Relaxed crystal structures

RbBH4 (F-43m), relaxed in PBE:
{"group": "F-43m", "cell": {"a": 7.035}, "sites": [["Rb", "4a", 0, 0, 0], ["B", "4b", 0.5, 0.5, 0.5], ["H", "16e", 0.601, 0.601, 0.601]]}

CaAlH5 (C2/c), relaxed in PBE:
{"group": "C2/c", "cell": {"a": 8.536, "b": 5.994, "c": 7.241, "beta": 115.81}, "sites": [["Ca", "4e", 0, 0.5492, 0.25], ["Al", "4a", 0, 0, 0], ["H", "4e", 0, 0.9399, 0.25], ["H", "8f", 0.0272, 0.712, 0.9845], ["H", "8f", 0.7843, 0.9638, 0.8858]]}

Ca2(BH4)3H (Pm), relaxed in PBE:
{"group": "Pm", "cell": {"a": 6.577, "b": 4.259, "c": 6.47, "beta": 105.96}, "sites": [["Ca", "1a", 0, 0, 0], ["Ca", "1b", 0.441, 0.5, 0.3747], ["B", "1a", 0.7085, 0, 0.6047], ["B", "1b", 0.2486, 0.5, 0.8873], ["B", "1b", 0.8154, 0.5, 0.1842], ["H", "1a", 0.2608, 0, 0.3079], ["H", "2c", 0.6538, 0.2321, 0.6887], ["H", "1a", 0.631, 0, 0.4107], ["H", "1a", 0.8997, 0, 0.6303], ["H", "2c", 0.3165, 0.266, 0.996], ["H", "1b", 0.0541, 0.5, 0.8307], ["H", "1b", 0.3138, 0.5, 0.7284], ["H", "2c", 0.7306, 0.269, 0.0857], ["H", "1b", 1.0086, 0.5, 0.2049], ["H", "1b", 0.7992, 0.5, 0.3667]]}
